Relaxed crystal structures

GeB2O3(OH)2 (Cm), relaxed in r2SCAN:
{"group": "Cm", "cell": {"a": 4.473, "b": 7.681, "c": 5.346, "beta": 90.23}, "sites": [["Ge", "2a", 0, 0, 0.72], ["B", "4b", -0.0043, 0.3331, 0.4093], ["O", "2a", 0.3646, 0, 0.4987], ["O", "4b", 0.8004, 0.1898, 0.5204], ["O", "4b", 0.001, 0.3235, 0.1448], ["H", "4b", 0.1925, 0.2684, 0.0961]]}

Ba2TiGe2O8 (P4bm), relaxed in r2SCAN:
{"group": "P4bm", "cell": {"a": 8.762, "c": 5.365}, "sites": [["Ba", "4c", 0.328, 0.828, 0], ["Ti", "2a", 0, 0, 0.5576], ["Ge", "4c", 0.1319, 0.6319, 0.5216], ["O", "2b", 0, 0.5, 0.6586], ["O", "4c", 0.1271, 0.6271, 0.2028], ["O", "8d", 0.3015, 0.5806, 0.6704], ["O", "2a", 0, 0, 0.2433]]}

TiGeO4 (I-4), relaxed in r2SCAN:
{"group": "I-4", "cell": {"a": 5.521, "c": 8.069}, "sites": [["Ti", "2a", 0, 0, 0], ["Ge", "2c", 0, 0.5, 0.25], ["O", "8g", 0.0834, 0.2556, 0.1269]]}

Li2TiGe2B2O10 (C2), relaxed in r2SCAN:
{"group": "I2", "cell": {"a": 23.228, "b": 7.172, "c": 4.591, "beta": 89.31}, "sites": [["Ge", "2a", 0, 0.235, 0], ["Ge", "2b", 0, 0.5252, 0.5], ["Ti", "4c", 0.1073, 0.9577, -0.0139], ["B", "4c", 0.1059, 0.7089, 0.4921], ["Li", "4c", 0.1057, 0.4834, 0.0051], ["B", "4c", 0.2038, 0.2145, 0.0091], ["Ge", "4c", 0.2024, 0.4556, 0.5078], ["Li", "4c", 0.2035, -0.0297, 0.4949], ["O", "4c", 0.0598, 0.6193, 0.6771], ["O", "4c", 0.9636, 0.3836, 0.7607], ["O", "4c", 0.1627, 0.0944, 0.1654], ["O", "4c", 0.0527, 0.1085, 0.8239], ["O", "4c", 0.0776, 0.8078, 0.2577], ["O", "4c", 0.1397, 0.8294, 0.6828], ["O", "4c", 0.2554, 0.5989, 0.6631], ["O", "4c", 0.1444, 0.5715, 0.3496], ["O", "4c", 0.1714, 0.3321, 0.8023], ["O", "4c", 0.2359, 0.3291, 0.222]]}

Li4TiGe3B4O16 (P2), relaxed in r2SCAN:
{"group": "P2", "cell": {"a": 9.039, "b": 6.97, "c": 4.515, "beta": 89.97}, "sites": [["Ti", "1a", 0, 0, 0], ["B", "1b", 0, 0.7403, 0.5], ["Li", "1a", 0, 0.4906, 0], ["B", "2e", 0.2552, 0.2535, 0.0014], ["Ge", "2e", 0.2517, 0.4997, 0.4973], ["Li", "2e", 0.2519, -0.0004, 0.5018], ["Ge", "1c", 0.5, 0.0002, 0], ["B", "1d", 0.5, 0.7513, 0.5], ["Li", "1c", 0.5, 0.5095, 0], ["O", "2e", 0.1491, 0.1369, 0.1701], ["O", "2e", 0.9151, 0.8605, 0.2938], ["O", "2e", 0.3925, 0.6351, 0.6671], ["O", "2e", 0.1047, 0.6226, 0.3265], ["O", "2e", 0.1693, 0.3675, 0.7855], ["O", "2e", 0.3398, 0.3737, 0.2092], ["O", "2e", 0.6416, 0.1328, 0.1691], ["O", "2e", 0.4159, 0.8684, 0.2861]]}

Li2Ge2VB3O12 (I-4), relaxed in r2SCAN:
{"group": "I-4", "cell": {"a": 4.519, "c": 21.052}, "sites": [["V", "2a", 0, 0, 0], ["B", "4f", 0, 0.5, 0.0867], ["B", "2d", 0, 0.5, 0.75], ["Ge", "4e", 0, 0, 0.3314], ["Li", "4e", 0, 0, 0.167], ["O", "8g", 0.1458, 0.2754, 0.0463], ["O", "8g", 0.6695, 0.7882, 0.2113], ["O", "8g", 0.7863, 0.3363, 0.1252]]}

Li2Ge2NbB3O12 (I-4), relaxed in r2SCAN:
{"group": "I-4", "cell": {"a": 4.559, "c": 21.385}, "sites": [["Nb", "2a", 0, 0, 0], ["B", "4f", 0, 0.5, 0.0912], ["B", "2d", 0, 0.5, 0.75], ["Ge", "4e", 0, 0, 0.3299], ["Li", "4e", 0, 0, 0.1711], ["O", "8g", 0.1544, 0.2866, 0.0513], ["O", "8g", 0.6665, 0.7872, 0.2121], ["O", "8g", 0.7891, 0.3338, 0.129]]}

Sr2TiGe2O8 (P4bm), relaxed in r2SCAN:
{"group": "P4bm", "cell": {"a": 8.618, "c": 5.192}, "sites": [["Sr", "4c", 0.3284, 0.8284, 0], ["Ti", "2a", 0, 0, 0.5785], ["Ge", "4c", 0.1333, 0.6333, 0.5366], ["O", "2b", 0, 0.5, 0.6821], ["O", "4c", 0.1289, 0.6289, 0.2077], ["O", "8d", 0.3031, 0.5854, 0.6996], ["O", "2a", 0, 0, 0.2535]]}

LiTiGeBO6 (P1), relaxed in r2SCAN:
{"group": "P1", "cell": {"a": 4.696, "b": 4.868, "c": 12.254, "alpha": 94.82, "beta": 90.49, "gamma": 61.47}, "sites": [["Ge", "1a", 0, 0, 0.995], ["Ge", "1a", 0.67, 0.6726, 0.0969], ["Ti", "1a", 0.6047, 0.6688, 0.3661], ["Ti", "1a", 0.3222, 0.3228, 0.694], ["B", "1a", 0.2706, 0.3335, 0.451], ["B", "1a", -0.0127, -0.0048, 0.7673], ["Li", "1a", -0.0508, 0.0129, 0.5192], ["Li", "1a", 0.6562, 0.6631, 0.839], ["O", "1a", 0.0186, 0.341, 0.0405], ["O", "1a", 0.4126, 0.7148, 0.9848], ["O", "1a", 0.7792, 0.9686, 0.1025], ["O", "1a", 0.8277, 0.9736, 0.8703], ["O", "1a", 0.5759, 0.0395, 0.4216], ["O", "1a", 0.5007, 0.6726, 0.2197], ["O", "1a", 0.0099, 0.3637, 0.3787], ["O", "1a", 0.3242, 0.6072, 0.4506], ["O", "1a", 0.293, 0.7023, 0.742], ["O", "1a", 0.1618, 0.3128, 0.5622], ["O", "1a", 0.7574, 0.0438, 0.6802], ["O", "1a", 0.0574, 0.2583, 0.7864]]}

Li2GeO3 (C2/c), relaxed in PBE0:
{"group": "C2/c", "cell": {"a": 4.929, "b": 8.551, "c": 9.661, "beta": 99.99}, "sites": [["Li", "8f", 0.2408, 0.0797, -0.0005], ["Li", "4d", 0.25, 0.25, 0.5], ["Li", "4e", 0, 0.0851, 0.25], ["Ge", "4e", 0, 0.4181, 0.25], ["Ge", "4e", 0, 0.7507, 0.25], ["O", "8f", 0.1441, 0.266, 0.1401], ["O", "8f", 0.1011, 0.5842, 0.1396], ["O", "8f", 0.1422, 0.9036, 0.1376]]}
